Relaxed structures from a DFT study of P on Si's site at the C core of the basal 30° Shockley partial in SiC (P63mc)

They can include metastable forms and reference structures, such as a clean host or a free molecule. Learned potentials proposed many of the starting structures, and made any amorphous part.

The defect in the dipole's cell (C448PSi447, charge -1), relaxed in r2SCAN:
896
Lattice="19.1785 -20.1684 -0.681 18.2296 20.1684 0.7312 0 0 12.3107" pbc="T T T"
Si 11.854 0.268 0.044
Si 20.817 -2.199 0.136
C 15.39 -0.33 0.085
C 17.27 -17.957 0.192
Si 20.831 -17.33 0.193
C 20.897 -5.353 0.245
Si 19.105 -4.729 0.232
C 19.051 -2.833 0.161
C 24.431 -2.799 0.188
Si 15.49 -2.219 0.194
Si 26.209 -2.136 0.199
C 15.554 -15.434 0.29
C 20.891 -15.442 0.253
Si 19.117 -14.812 0.265
C 19.147 -12.914 0.3
C 24.508 -12.929 0.324
Si 15.59 -12.29 0.332
Si 20.931 -12.293 0.301
C 15.594 -10.403 0.33
C 20.935 -10.398 0.308
Si 17.372 -9.773 0.307
Si 22.716 -9.763 0.328
C 17.362 -7.879 0.287
C 22.707 -7.861 0.32
Si 15.583 -7.262 0.301
Si 20.919 -7.245 0.287
C 15.562 -5.375 0.273
Si 13.782 -4.756 0.312
Si 24.474 -4.696 0.281
C 13.74 -2.863 0.275
Si 10.246 -2.316 0.334
C 13.809 -12.903 0.371
C 10.258 -10.39 0.43
C 26.29 -10.403 0.388
Si 12.039 -9.775 0.379
C 12.033 -7.892 0.358
Si 10.253 -7.286 0.418
Si 26.285 -7.211 0.394
C 10.248 -5.412 0.42
C 26.281 -5.299 0.361
Si 28.071 -9.767 0.453
C 28.067 -7.855 0.478
Si 8.478 -4.786 0.493
Si 29.895 -4.698 0.544
C 8.481 -2.902 0.529
C 31.673 -5.351 0.596
C 29.94 -2.801 0.604
Si 4.999 -2.235 0.634
Si 8.664 0.265 0.6
C 3.222 -2.841 0.658
Si 31.754 -2.19 0.69
C 5.105 -0.309 0.683
C 31.88 -0.297 0.837
Si 3.315 0.327 0.757
Si 35.421 0.325 0.836
Si 30.145 0.347 0.912
C 3.426 2.202 0.867
Si 7.06 2.783 0.943
C 8.85 2.119 0.983
C 30.202 2.243 1.028
Si 33.741 2.846 0.963
C 7.09 4.677 0.993
Si 5.305 5.335 0.97
Si 7.114 7.86 1.048
Si 28.482 2.972 1.145
Si 10.698 5.298 1.124
Si 32.021 5.372 1.075
C 10.693 7.213 1.13
C 28.491 4.828 1.167
Si 26.712 5.419 1.244
C 26.71 7.298 1.235
Si 12.473 7.853 1.209
Si 28.491 7.903 1.176
C 12.466 9.754 1.217
Si 24.927 10.398 1.228
C 24.928 12.281 1.222
Si 12.472 12.924 1.248
C 24.997 2.253 1.318
Si 12.521 2.788 1.35
C 12.498 4.684 1.257
C 23.182 4.753 1.324
Si 16.077 5.349 1.327
Si 21.405 5.372 1.344
C 16.053 7.245 1.284
C 21.385 7.264 1.31
Si 17.828 7.875 1.305
Si 23.155 7.896 1.286
C 17.819 9.765 1.292
C 23.15 9.776 1.266
Si 14.249 10.39 1.261
Si 19.597 10.399 1.291
C 14.253 12.29 1.28
C 19.603 12.292 1.297
Si 17.826 12.915 1.306
Si 23.157 12.906 1.268
C 17.852 14.804 1.336
C 23.173 14.791 1.297
Si 16.08 15.438 1.336
Si 21.408 15.43 1.333
Si 25.074 0.353 1.439
C 14.338 2.19 1.419
C 19.704 2.216 1.428
Si 17.916 2.837 1.426
Si 23.223 2.865 1.374
C 17.865 4.726 1.358
C 16.132 17.333 1.397
Si 17.92 17.966 1.413
C 23.341 -0.297 1.528
Si 19.805 0.321 1.536
C 18.003 19.858 1.491
C 18.057 -0.322 1.575
Si 14.448 0.299 1.597
C 19.933 -17.96 1.717
Si 18.167 -17.329 1.739
C 16.392 -2.846 1.733
C 21.729 -2.822 1.698
Si 18.149 -2.21 1.688
Si 23.501 -2.181 1.692
C 12.656 -0.352 1.689
C 18.219 -15.439 1.798
Si 16.45 -14.809 1.829
Si 21.794 -14.817 1.802
C 21.825 -12.916 1.839
Si 18.257 -12.292 1.843
C 18.262 -10.401 1.845
Si 20.041 -9.769 1.843
C 14.695 -7.88 1.849
C 20.031 -7.871 1.828
Si 18.249 -7.254 1.819
C 18.225 -5.364 1.783
C 23.582 -5.334 1.822
Si 16.441 -4.739 1.794
Si 21.782 -4.718 1.778
C 27.207 -2.721 1.818
Si 12.826 -2.233 1.806
C 16.476 -12.913 1.863
Si 12.928 -12.277 1.919
Si 23.611 -12.295 1.86
C 12.929 -10.397 1.91
C 23.612 -10.396 1.873
Si 14.705 -9.773 1.871
Si 25.395 -9.76 1.917
C 25.388 -7.847 1.922
Si 12.914 -7.267 1.885
Si 23.598 -7.23 1.864
C 12.893 -5.379 1.867
Si 11.113 -4.758 1.943
Si 27.191 -4.653 1.906
C 11.063 -2.831 1.947
Si 9.366 -9.775 1.977
C 9.362 -7.898 1.962
Si 7.589 -7.276 2.021
Si 28.966 -7.223 2.034
C 7.596 -5.398 2.042
C 28.976 -5.317 2.052
Si 5.836 -4.75 2.101
Si 7.663 -2.256 2.114
Si 29.053 -2.157 2.145
Si 32.581 -4.722 2.159
C 5.872 -2.849 2.154
C 32.632 -2.826 2.227
Si 2.347 -2.207 2.211
C 7.825 -0.366 2.188
Si 34.432 -2.199 2.265
C 2.434 -0.315 2.278
Si 0.67 0.323 2.308
Si 6.038 0.303 2.274
Si 27.636 0.551 2.35
C 34.522 -0.306 2.364
Si 32.763 0.332 2.403
C 6.126 2.177 2.437
Si 4.341 2.824 2.427
C 29.274 -0.292 2.456
C 32.845 2.22 2.498
C 4.397 4.714 2.49
Si 9.784 2.733 2.618
Si 31.095 2.861 2.569
C 9.793 4.648 2.627
C 31.127 4.751 2.619
Si 8 5.308 2.563
C 8.012 7.221 2.592
C 27.619 2.369 2.708
Si 29.373 5.416 2.698
C 29.379 7.296 2.708
Si 9.794 7.85 2.658
C 9.788 9.756 2.682
Si 11.57 10.393 2.746
Si 25.852 2.918 2.828
C 25.827 4.792 2.801
Si 13.395 5.329 2.799
Si 24.055 5.396 2.847
C 13.376 7.231 2.763
C 24.044 7.282 2.823
Si 15.155 7.866 2.812
Si 20.494 7.884 2.847
Si 25.82 7.902 2.78
C 15.145 9.759 2.806
C 20.486 9.77 2.829
C 25.816 9.778 2.76
Si 16.925 10.394 2.828
Si 22.262 10.402 2.809
C 11.57 12.3 2.772
C 16.932 12.29 2.84
C 22.267 12.29 2.809
Si 15.152 12.916 2.829
Si 20.494 12.915 2.836
C 11.607 2.137 2.89
C 22.355 2.23 2.932
Si 15.237 2.824 2.947
C 15.191 4.713 2.866
C 20.527 4.736 2.894
Si 18.745 5.36 2.89
C 18.722 7.255 2.851
C 15.178 14.807 2.86
C 20.516 14.802 2.866
Si 18.747 15.436 2.884
C 18.796 17.329 2.94
C 26.053 -0.247 2.993
Si 22.445 0.336 3.048
C 17.036 2.206 2.974
Si 20.576 2.847 2.953
C 15.4 -0.334 3.13
C 20.698 -0.311 3.094
Si 17.147 0.311 3.088
C 19.049 -2.834 3.241
Si 20.814 -2.199 3.216
C 17.271 -17.957 3.268
Si 20.836 -17.331 3.268
C 20.891 -15.441 3.33
Si 19.117 -14.812 3.342
C 15.562 -5.376 3.347
C 20.896 -5.353 3.324
Si 19.105 -4.729 3.31
C 13.741 -2.867 3.332
C 24.448 -2.787 3.264
Si 15.49 -2.222 3.259
Si 26.237 -2.117 3.283
Si 11.789 0.257 3.292
C 15.555 -15.434 3.367
C 13.81 -12.903 3.448
C 19.147 -12.913 3.378
C 24.505 -12.922 3.402
Si 15.59 -12.29 3.408
Si 20.93 -12.291 3.378
C 15.595 -10.403 3.404
C 20.934 -10.397 3.385
Si 17.372 -9.773 3.384
Si 22.716 -9.764 3.406
C 12.033 -7.892 3.435
C 17.363 -7.879 3.363
C 22.706 -7.862 3.398
Si 15.584 -7.262 3.378
Si 20.919 -7.245 3.365
C 26.283 -5.299 3.437
Si 13.783 -4.758 3.385
Si 24.48 -4.689 3.358
C 10.257 -10.389 3.508
C 26.29 -10.402 3.465
Si 12.039 -9.775 3.455
Si 28.072 -9.767 3.53
Si 10.253 -7.287 3.486
Si 26.286 -7.211 3.471
C 10.247 -5.415 3.491
C 28.067 -7.855 3.555
Si 8.476 -4.79 3.582
Si 29.894 -4.699 3.626
C 8.472 -2.916 3.64
Si 10.228 -2.314 3.595
C 31.672 -5.351 3.675
C 3.219 -2.845 3.731
C 29.936 -2.803 3.694
Si 4.995 -2.219 3.713
Si 31.749 -2.185 3.775
C 5.081 -0.327 3.771
Si 3.328 0.32 3.826
Si 8.594 0.27 3.837
C 31.861 -0.294 3.934
Si 35.426 0.325 3.912
C 3.428 2.203 3.942
Si 30.104 0.354 4.007
Si 7.037 2.809 4.021
Si 33.742 2.846 4.04
Si 5.301 5.343 4.046
C 8.813 2.141 4.08
C 30.205 2.241 4.112
C 7.084 4.698 4.077
Si 7.114 7.86 4.126
C 10.217 -0.506 4.154
Si 28.476 2.928 4.232
C 28.486 4.803 4.248
Si 10.699 5.3 4.199
Si 32.023 5.372 4.152
C 10.693 7.214 4.206
C 12.503 4.69 4.329
Si 26.714 5.414 4.322
C 26.711 7.295 4.312
Si 12.474 7.853 4.286
Si 28.49 7.905 4.254
C 12.466 9.754 4.294
C 23.15 9.777 4.343
Si 14.249 10.39 4.339
Si 24.927 10.4 4.305
C 24.929 12.283 4.298
Si 12.472 12.924 4.325
Si 23.158 12.909 4.343
C 24.997 2.262 4.392
Si 12.536 2.798 4.421
Si 23.224 2.866 4.449
C 17.864 4.725 4.437
C 23.181 4.754 4.401
Si 16.075 5.348 4.405
Si 21.405 5.373 4.421
C 16.052 7.245 4.362
C 21.385 7.265 4.388
Si 17.828 7.875 4.383
Si 23.155 7.896 4.363
C 17.818 9.764 4.369
Si 19.596 10.399 4.369
C 14.253 12.29 4.358
C 19.603 12.292 4.375
Si 17.827 12.915 4.384
C 17.853 14.804 4.414
C 23.174 14.794 4.37
Si 16.081 15.438 4.414
Si 21.408 15.431 4.408
Si 25.113 0.37 4.5
C 14.356 2.192 4.491
C 19.702 2.215 4.507
Si 17.914 2.835 4.505
C 16.134 17.332 4.475
Si 17.923 17.966 4.491
C 23.361 -0.288 4.589
Si 19.795 0.32 4.615
C 18.009 19.858 4.568
C 12.846 -0.367 4.748
C 18.039 -0.32 4.656
Si 14.535 0.298 4.661
C 19.935 -17.96 4.794
Si 18.168 -17.33 4.816
C 16.381 -2.842 4.812
C 21.733 -2.819 4.773
Si 18.142 -2.209 4.766
Si 23.506 -2.173 4.764
C 18.218 -15.439 4.875
Si 16.45 -14.808 4.907
Si 21.791 -14.813 4.88
C 16.475 -12.912 4.941
C 21.823 -12.913 4.916
Si 18.257 -12.292 4.921
Si 23.61 -12.294 4.938
C 18.261 -10.401 4.923
Si 14.71 -9.778 4.949
Si 20.041 -9.769 4.921
C 14.706 -7.893 4.927
C 20.03 -7.871 4.906
Si 18.247 -7.253 4.897
Si 23.599 -7.23 4.94
C 12.927 -5.418 4.945
C 18.222 -5.363 4.861
C 23.583 -5.334 4.896
Si 16.436 -4.738 4.872
Si 21.784 -4.716 4.854
C 27.198 -2.731 4.899
Si 12.873 -2.26 4.88
Si 12.929 -12.276 4.996
C 12.93 -10.396 4.988
C 23.612 -10.395 4.952
Si 25.395 -9.76 4.995
C 9.365 -7.89 5.04
C 25.389 -7.846 5
Si 12.931 -7.287 4.962
Si 11.154 -4.837 5.017
Si 27.189 -4.657 4.984
C 11.165 -3.008 5.018
Si 9.367 -9.771 5.055
Si 7.588 -7.278 5.1
Si 28.965 -7.225 5.112
C 7.589 -5.404 5.123
C 28.973 -5.321 5.131
Si 5.827 -4.755 5.18
Si 32.583 -4.723 5.236
C 5.841 -2.868 5.237
Si 7.6 -2.248 5.193
Si 29.023 -2.146 5.224
C 32.638 -2.829 5.303
Si 2.352 -2.206 5.288
Si 34.435 -2.199 5.341
C 7.612 -0.358 5.287
C 2.441 -0.314 5.362
C 34.531 -0.307 5.439
Si 0.676 0.322 5.388
Si 5.927 0.31 5.36
C 29.161 -0.262 5.517
Si 32.777 0.333 5.471
C 6.1 2.189 5.517
Si 4.331 2.835 5.503
C 32.849 2.221 5.575
Si 31.099 2.863 5.643
C 4.391 4.722 5.568
Si 8.003 5.312 5.638
Si 9.799 2.746 5.682
C 9.798 4.656 5.704
C 31.128 4.752 5.696
C 8.012 7.224 5.671
Si 9.794 7.85 5.736
C 27.59 2.373 5.782
Si 29.375 5.419 5.767
C 13.375 7.229 5.842
C 29.38 7.297 5.782
C 9.789 9.757 5.759
C 25.817 9.78 5.837
Si 11.57 10.393 5.824
C 11.57 12.3 5.85
C 10.242 -0.514 5.893
C 11.637 2.155 5.949
Si 25.838 2.929 5.903
C 15.189 4.713 5.947
C 25.822 4.798 5.88
Si 13.392 5.326 5.88
Si 24.052 5.4 5.925
C 18.722 7.255 5.928
C 24.043 7.285 5.9
Si 15.154 7.865 5.89
Si 20.495 7.884 5.924
Si 25.82 7.903 5.856
C 15.144 9.758 5.884
C 20.487 9.771 5.907
Si 16.925 10.394 5.906
Si 22.263 10.403 5.887
C 16.932 12.29 5.918
C 22.269 12.292 5.886
Si 15.152 12.915 5.907
Si 20.495 12.915 5.914
C 15.179 14.806 5.938
C 20.518 14.801 5.944
C 25.947 -0.285 6.048
C 22.358 2.23 6.009
Si 15.234 2.823 6.028
Si 20.578 2.847 6.03
C 20.528 4.736 5.972
Si 18.746 5.36 5.967
Si 18.749 15.436 5.962
C 18.798 17.33 6.019
Si 22.456 0.336 6.116
Si 27.59 0.554 6.145
C 17.033 2.206 6.056
C 15.393 -0.33 6.242
C 20.706 -0.311 6.167
Si 11.866 0.268 6.198
Si 17.143 0.312 6.187
C 17.271 -17.957 6.347
Si 20.834 -17.33 6.347
C 19.051 -2.833 6.316
C 24.431 -2.8 6.343
Si 15.49 -2.219 6.35
Si 20.817 -2.199 6.291
C 15.555 -15.434 6.446
C 20.89 -15.441 6.408
Si 19.116 -14.811 6.42
C 17.362 -7.879 6.443
Si 20.919 -7.245 6.442
C 15.562 -5.375 6.429
C 20.897 -5.353 6.4
Si 19.105 -4.729 6.387
Si 24.474 -4.696 6.436
C 13.74 -2.863 6.431
Si 26.209 -2.136 6.355
C 13.81 -12.903 6.526
C 19.146 -12.913 6.456
C 24.506 -12.926 6.479
Si 15.59 -12.29 6.488
Si 20.93 -12.291 6.456
C 15.594 -10.403 6.485
C 20.935 -10.397 6.463
C 26.29 -10.403 6.544
Si 12.039 -9.775 6.534
Si 17.372 -9.773 6.462
Si 22.716 -9.763 6.484
C 12.033 -7.892 6.513
C 22.707 -7.86 6.476
Si 15.583 -7.262 6.456
Si 26.285 -7.211 6.549
C 26.281 -5.299 6.516
Si 13.782 -4.756 6.467
Si 10.248 -2.315 6.489
C 10.258 -10.39 6.585
Si 28.072 -9.767 6.609
C 28.067 -7.855 6.633
Si 10.254 -7.286 6.573
C 10.248 -5.413 6.576
Si 8.479 -4.784 6.648
Si 29.895 -4.698 6.699
C 8.484 -2.905 6.686
Si 8.666 0.256 6.736
C 31.673 -5.351 6.752
C 3.219 -2.846 6.815
C 29.94 -2.801 6.759
Si 4.994 -2.22 6.799
Si 31.755 -2.19 6.845
C 5.073 -0.328 6.906
Si 3.324 0.321 6.924
C 31.881 -0.297 6.992
Si 35.424 0.325 6.992
C 3.425 2.204 7.022
Si 30.145 0.347 7.067
C 8.848 2.118 7.137
Si 7.051 2.792 7.08
Si 33.742 2.845 7.119
Si 5.304 5.338 7.123
C 30.202 2.243 7.183
C 7.092 4.687 7.153
Si 32.022 5.372 7.23
Si 7.114 7.86 7.204
Si 28.482 2.972 7.301
C 28.491 4.828 7.322
Si 10.697 5.298 7.279
C 10.692 7.213 7.285
Si 28.491 7.903 7.332
C 12.497 4.684 7.413
Si 26.712 5.419 7.399
C 16.053 7.245 7.44
C 26.71 7.298 7.39
Si 12.473 7.854 7.364
Si 23.155 7.896 7.441
C 12.466 9.754 7.372
C 17.819 9.765 7.447
C 23.15 9.776 7.421
Si 14.249 10.39 7.417
Si 19.597 10.399 7.447
Si 24.927 10.399 7.383
C 14.253 12.29 7.436
C 24.928 12.281 7.377
Si 12.472 12.924 7.403
Si 23.158 12.909 7.423
C 24.997 2.253 7.473
Si 12.522 2.788 7.504
Si 23.223 2.865 7.529
C 17.865 4.726 7.514
C 23.182 4.753 7.479
Si 16.077 5.349 7.483
Si 21.405 5.372 7.499
C 21.385 7.264 7.466
Si 17.828 7.876 7.46
C 19.603 12.292 7.453
Si 17.827 12.915 7.461
C 17.853 14.804 7.492
C 23.173 14.793 7.453
Si 16.08 15.439 7.492
Si 21.408 15.43 7.488
Si 25.074 0.353 7.595
C 14.338 2.19 7.575
C 19.704 2.216 7.584
Si 17.916 2.837 7.582
C 16.133 17.333 7.553
Si 17.922 17.966 7.569
C 18.008 19.858 7.648
C 18.057 -0.321 7.731
C 23.341 -0.297 7.684
Si 19.805 0.321 7.692
Si 18.149 -2.21 7.843
Si 23.501 -2.181 7.847
C 12.658 -0.351 7.848
Si 14.449 0.299 7.755
C 19.932 -17.96 7.872
Si 18.166 -17.329 7.894
C 18.225 -5.364 7.938
Si 16.441 -4.739 7.949
Si 21.782 -4.718 7.933
C 16.392 -2.846 7.889
C 21.729 -2.822 7.853
C 18.219 -15.439 7.953
Si 16.45 -14.808 7.985
Si 21.793 -14.817 7.956
C 16.476 -12.913 8.018
C 21.825 -12.916 7.993
Si 18.257 -12.292 7.998
Si 23.61 -12.295 8.015
C 18.262 -10.401 8.001
C 23.612 -10.396 8.029
Si 14.705 -9.773 8.026
Si 20.041 -9.769 7.999
C 14.695 -7.88 8.005
C 20.031 -7.871 7.983
Si 12.914 -7.267 8.04
Si 18.249 -7.254 7.975
Si 23.598 -7.23 8.019
C 12.893 -5.379 8.023
C 23.582 -5.334 7.977
C 27.207 -2.721 7.974
Si 12.827 -2.233 7.962
Si 12.928 -12.277 8.075
C 12.929 -10.397 8.065
Si 9.366 -9.775 8.132
Si 25.395 -9.76 8.073
C 9.362 -7.898 8.117
C 25.388 -7.847 8.078
Si 11.113 -4.758 8.098
Si 27.191 -4.653 8.061
C 11.064 -2.83 8.104
Si 7.589 -7.276 8.176
Si 28.965 -7.223 8.19
C 7.596 -5.399 8.198
C 28.976 -5.318 8.207
Si 5.836 -4.751 8.257
Si 32.581 -4.722 8.314
C 5.874 -2.85 8.316
Si 7.663 -2.256 8.264
Si 29.053 -2.157 8.3
C 7.824 -0.365 8.342
C 32.632 -2.826 8.382
Si 2.347 -2.207 8.364
Si 34.432 -2.199 8.42
C 2.434 -0.316 8.447
Si 6.036 0.303 8.417
C 34.522 -0.306 8.519
Si 0.67 0.323 8.469
Si 27.636 0.551 8.505
C 29.274 -0.292 8.611
Si 32.764 0.332 8.558
C 6.125 2.178 8.588
Si 4.339 2.824 8.575
C 4.397 4.714 8.645
C 32.845 2.219 8.653
Si 31.095 2.861 8.724
Si 7.998 5.306 8.718
Si 9.781 2.732 8.764
C 9.791 4.648 8.783
C 31.127 4.751 8.774
C 8.01 7.219 8.751
Si 9.793 7.849 8.814
C 9.788 9.756 8.837
C 27.619 2.369 8.864
Si 29.373 5.416 8.854
C 13.376 7.231 8.918
C 29.379 7.296 8.863
Si 25.82 7.902 8.935
C 25.816 9.778 8.915
Si 11.569 10.393 8.902
C 11.569 12.3 8.927
C 11.604 2.136 9.046
Si 25.852 2.918 8.983
C 15.191 4.713 9.022
C 20.527 4.736 9.05
C 25.827 4.792 8.956
Si 13.395 5.329 8.954
Si 18.745 5.36 9.046
Si 24.055 5.396 9.002
C 18.722 7.255 9.006
C 24.044 7.282 8.978
Si 15.155 7.866 8.967
Si 20.494 7.884 9.002
C 15.145 9.758 8.962
C 20.486 9.77 8.984
Si 16.925 10.394 8.983
Si 22.262 10.402 8.964
C 16.932 12.29 8.995
C 22.267 12.29 8.964
Si 15.152 12.916 8.984
Si 20.494 12.915 8.992
C 15.178 14.807 9.016
C 20.517 14.802 9.022
Si 18.747 15.436 9.04
C 26.053 -0.247 9.148
C 17.035 2.206 9.13
C 22.355 2.23 9.087
Si 15.237 2.824 9.103
Si 20.576 2.847 9.109
C 18.797 17.329 9.098
C 20.698 -0.311 9.25
Si 17.147 0.311 9.245
Si 22.445 0.336 9.204
C 15.399 -0.334 9.287
C 17.27 -17.957 9.424
Si 20.83 -17.33 9.422
C 19.049 -2.834 9.397
C 24.448 -2.787 9.42
Si 15.49 -2.222 9.415
Si 20.814 -2.199 9.371
Si 26.237 -2.117 9.438
Si 11.784 0.258 9.446
C 15.555 -15.434 9.523
C 20.891 -15.442 9.485
Si 19.117 -14.811 9.498
C 19.147 -12.914 9.533
Si 20.931 -12.293 9.533
C 20.935 -10.399 9.541
Si 17.372 -9.773 9.539
C 17.362 -7.879 9.519
Si 15.584 -7.262 9.534
Si 20.919 -7.245 9.521
C 15.562 -5.376 9.503
C 20.896 -5.353 9.479
Si 13.783 -4.758 9.54
Si 19.105 -4.729 9.466
Si 24.48 -4.689 9.513
C 13.74 -2.867 9.488
C 13.81 -12.903 9.604
C 24.505 -12.926 9.558
Si 15.59 -12.29 9.564
C 15.594 -10.403 9.56
C 26.29 -10.403 9.621
Si 12.039 -9.775 9.61
Si 22.716 -9.764 9.562
C 12.033 -7.892 9.59
C 22.706 -7.862 9.554
Si 10.253 -7.287 9.641
Si 26.286 -7.211 9.626
C 10.246 -5.414 9.646
C 26.283 -5.299 9.592
C 10.258 -10.389 9.663
Si 28.071 -9.768 9.686
C 28.067 -7.855 9.71
Si 8.475 -4.792 9.737
Si 10.226 -2.316 9.75
C 31.672 -5.351 9.83
Si 29.894 -4.699 9.782
C 8.47 -2.914 9.797
C 29.936 -2.803 9.849
C 3.223 -2.84 9.888
Si 5.001 -2.232 9.875
Si 31.749 -2.185 9.93
C 5.109 -0.305 9.992
Si 3.317 0.328 9.992
Si 8.589 0.279 9.973
C 31.86 -0.294 10.089
Si 35.423 0.325 10.068
C 3.425 2.203 10.095
Si 30.104 0.354 10.162
C 8.811 2.141 10.233
Si 7.04 2.8 10.155
Si 33.741 2.846 10.196
C 7.079 4.685 10.239
Si 5.3 5.339 10.2
C 10.197 -0.508 10.317
C 30.205 2.241 10.267
Si 32.022 5.372 10.307
Si 7.113 7.859 10.282
Si 28.476 2.927 10.387
C 28.486 4.803 10.404
Si 10.699 5.299 10.353
C 10.693 7.213 10.361
Si 12.474 7.853 10.441
Si 28.49 7.905 10.409
C 12.466 9.754 10.45
C 24.997 2.262 10.548
C 12.503 4.689 10.484
Si 26.714 5.414 10.477
C 16.053 7.244 10.518
C 21.385 7.265 10.543
C 26.711 7.295 10.468
Si 17.828 7.875 10.538
Si 23.155 7.896 10.518
C 17.818 9.764 10.525
C 23.15 9.777 10.498
Si 14.249 10.39 10.494
Si 19.596 10.398 10.525
Si 24.927 10.399 10.46
C 14.253 12.29 10.514
C 19.603 12.292 10.531
C 24.929 12.282 10.454
Si 12.472 12.923 10.481
Si 17.826 12.915 10.539
Si 23.158 12.907 10.498
C 23.173 14.791 10.525
C 14.353 2.191 10.647
Si 12.534 2.798 10.576
Si 23.224 2.866 10.604
C 17.864 4.725 10.592
C 23.181 4.754 10.556
Si 16.076 5.348 10.561
Si 21.405 5.373 10.576
C 17.852 14.803 10.57
Si 16.08 15.438 10.57
Si 21.408 15.43 10.563
C 16.133 17.332 10.63
Si 17.921 17.966 10.646
C 23.362 -0.288 10.744
Si 25.113 0.37 10.655
C 19.702 2.215 10.663
Si 17.914 2.835 10.66
C 18.005 19.858 10.725
C 18.039 -0.32 10.811
Si 14.529 0.297 10.817
Si 19.795 0.32 10.771
C 21.734 -2.819 10.928
Si 18.142 -2.209 10.921
Si 23.506 -2.173 10.92
C 12.835 -0.368 10.905
C 19.933 -17.96 10.95
Si 18.166 -17.329 10.972
C 18.218 -15.439 11.031
Si 21.793 -14.819 11.036
C 18.222 -5.364 11.016
Si 16.436 -4.738 11.028
Si 21.785 -4.716 11.01
C 16.382 -2.842 10.967
Si 12.872 -2.261 11.036
Si 16.45 -14.808 11.063
C 16.476 -12.912 11.096
C 21.826 -12.918 11.072
Si 18.257 -12.292 11.076
Si 23.611 -12.296 11.094
C 12.93 -10.396 11.143
C 18.261 -10.401 11.078
C 23.613 -10.396 11.107
Si 14.71 -9.778 11.104
Si 20.041 -9.77 11.077
C 14.705 -7.893 11.082
C 20.03 -7.871 11.061
Si 12.93 -7.287 11.118
Si 18.247 -7.253 11.053
Si 23.598 -7.23 11.095
C 12.926 -5.418 11.1
C 23.583 -5.334 11.052
Si 27.189 -4.657 11.139
C 27.198 -2.731 11.055
Si 12.929 -12.276 11.152
Si 9.367 -9.772 11.21
Si 25.395 -9.76 11.151
C 9.365 -7.89 11.196
C 25.389 -7.847 11.155
Si 11.153 -4.837 11.173
C 11.163 -3.006 11.174
Si 7.589 -7.28 11.255
Si 28.965 -7.225 11.268
C 7.59 -5.406 11.278
C 28.973 -5.321 11.286
Si 5.827 -4.767 11.335
Si 7.596 -2.266 11.347
Si 32.582 -4.723 11.391
C 5.844 -2.877 11.392
Si 2.349 -2.207 11.443
Si 29.023 -2.146 11.379
C 7.571 -0.338 11.446
C 32.637 -2.829 11.458
Si 34.433 -2.199 11.496
C 2.436 -0.314 11.518
Si 0.668 0.323 11.544
P 5.937 0.304 11.515
C 34.528 -0.307 11.594
Si 32.775 0.333 11.626
C 29.161 -0.262 11.673
C 6.093 2.123 11.659
C 32.849 2.221 11.73
Si 4.313 2.824 11.654
C 4.4 4.708 11.723
Si 9.799 2.748 11.837
Si 31.099 2.864 11.799
Si 8.003 5.308 11.794
C 8.011 7.22 11.827
C 27.59 2.373 11.937
C 9.798 4.655 11.859
C 31.128 4.752 11.851
Si 29.375 5.419 11.923
C 29.38 7.297 11.937
Si 9.794 7.849 11.892
C 9.788 9.755 11.915
C 10.219 -0.512 12.043
C 25.822 4.798 12.036
Si 13.392 5.326 12.035
C 13.375 7.229 11.997
Si 15.154 7.865 12.045
Si 25.82 7.903 12.012
C 15.144 9.758 12.039
C 25.817 9.78 11.992
Si 11.57 10.393 11.979
Si 22.263 10.402 12.042
C 11.569 12.3 12.005
C 22.268 12.292 12.042
C 11.633 2.155 12.105
Si 25.838 2.929 12.058
C 15.189 4.712 12.102
C 20.528 4.736 12.127
Si 18.746 5.36 12.123
Si 24.052 5.4 12.08
C 18.722 7.255 12.084
C 24.043 7.285 12.056
Si 20.495 7.884 12.08
C 20.487 9.77 12.062
Si 16.925 10.394 12.061
C 16.931 12.29 12.073
Si 15.152 12.915 12.062
Si 20.495 12.915 12.069
C 15.179 14.806 12.093
C 20.518 14.803 12.099
Si 18.748 15.436 12.117
C 25.947 -0.285 12.204
C 17.033 2.206 12.211
C 22.358 2.23 12.164
Si 15.233 2.823 12.183
Si 20.578 2.847 12.186
C 18.798 17.33 12.174
C 20.706 -0.311 12.322
Si 17.142 0.311 12.341
Si 22.457 0.336 12.271
Si 27.59 0.554 12.3
